Relaxed structures: Zn0.25Mg0.75Se/Hg0.125Cd0.875S on InP(001)

Each layer is strained to the substrate's lattice, and an alloy is one quasirandom cell.

A superlattice of the two layers (Cd20Hg4Mg17S24Se24Zn7), relaxed in r2SCAN:
96
Lattice="8.3226 0 0 0 8.3226 0 0 0 35.0094" pbc="T T T"
Mg 4.138 4.171 0.749
Mg 4.144 8.317 0.736
Zn 0.029 0.002 0.785
Mg 0.023 4.171 0.75
Se 6.292 8.313 2.128
Se 6.242 4.171 2.17
Se 2.035 8.318 2.23
Se 2.078 4.167 2.273
Zn 2.06 2.07 3.612
Mg 6.249 2.074 3.599
Mg 6.251 6.249 3.632
Zn 2.061 6.253 3.625
Se 0.05 2.08 5.033
Se 4.101 2.075 5.012
Se 4.092 6.246 5.045
Se 0.062 6.241 5.068
Mg 0.037 0.016 6.531
Mg 4.12 0.015 6.524
Mg 0.036 4.144 6.537
Mg 4.115 4.144 6.531
Se 6.242 4.161 7.983
Se 6.239 8.32 7.963
Se 2.079 0.052 8.062
Se 2.07 4.1 8.085
Zn 2.061 2.059 9.493
Mg 6.246 2.066 9.464
Mg 2.071 6.251 9.493
Mg 6.254 6.253 9.472
Se 0.054 2.027 10.935
Se 4.098 2.079 10.883
Se 4.16 6.239 10.938
Se 0.005 6.298 10.99
Zn 0.03 0.019 12.386
Mg 4.126 0.011 12.384
Mg 4.123 4.146 12.391
Mg 0.032 4.152 12.399
Se 6.295 0.017 13.754
Se 6.237 4.147 13.808
Se 2.017 0.003 13.878
Se 2.078 4.157 13.935
Mg 6.246 6.257 15.236
Zn 2.061 2.062 15.278
Mg 6.247 2.068 15.269
Zn 2.06 6.259 15.27
Se 4.102 6.259 16.647
Se 0.053 2.097 16.684
Se 4.097 2.067 16.663
Se 0.046 6.22 16.666
Cd 0.03 4.163 18.317
Cd 4.132 4.167 18.265
Hg 0.019 8.314 18.296
Cd 4.13 8.32 18.293
S 6.23 4.18 19.726
S 2.094 4.165 19.792
S 2.094 8.319 19.811
S 6.222 8.308 19.752
Hg 6.238 2.088 21.231
Cd 6.242 6.237 21.236
Cd 2.082 2.085 21.25
Cd 2.084 6.238 21.264
S 0.008 2.083 22.723
S 4.152 2.082 22.73
S 4.173 6.242 22.718
S 8.316 6.241 22.713
Cd 0.001 4.165 24.186
Cd 4.168 4.166 24.186
Cd 0 8.32 24.185
Cd 4.168 8.319 24.186
S 2.085 4.163 25.649
S 2.085 -0.001 25.654
S 6.245 0 25.657
S 6.245 4.162 25.652
Cd 2.093 2.083 27.118
Cd 6.241 2.083 27.118
Cd 2.093 6.241 27.121
Cd 6.24 6.24 27.119
S 0.004 2.101 28.573
S 4.168 2.093 28.597
S 0.004 6.219 28.573
S 4.168 6.233 28.598
Cd 4.174 0.003 30.044
Hg 0.001 8.322 30.043
Cd 0 4.159 30.069
Cd 4.17 4.162 30.086
S 2.1 0 31.513
S 2.073 4.162 31.539
S 6.237 8.316 31.534
S 6.257 4.181 31.556
Cd 2.063 2.066 32.982
Hg 6.265 2.074 33.039
Cd 2.064 6.257 32.989
Cd 6.269 6.262 33.036
S 0.04 2.012 34.533
S 4.124 2.085 34.474
S 4.147 6.242 34.451
S 0.025 6.316 34.515
